Relaxed surfaces of CsScLiIn3 (P4/nmm)

Miller indices refer to the conventional cell with roughly a = 4.8 Å, c = 16.6 Å. A slab's termination, or an adsorbate's site, needn't be the most stable one. Unless it was free, the lattice is the bulk crystal's, which may come from another functional.

A (001) slab (2 Cs, 6 In, 2 Li and 2 Sc atoms), relaxed in r2SCAN+rVV10:
12
Lattice="4.7841 0 0 0 4.7841 0 0 0 29.6482" pbc="T T F"
Cs 0 2.392 8.228
In 0 0 11.262
In 2.392 2.392 11.262
Sc 2.392 0 12.992
Li 0 2.392 13.127
In 0 0 14.824
In 2.392 2.392 14.824
Li 2.392 0 16.521
Sc 0 2.392 16.656
In 0 0 18.386
In 2.392 2.392 18.386
Cs 2.392 0 21.42
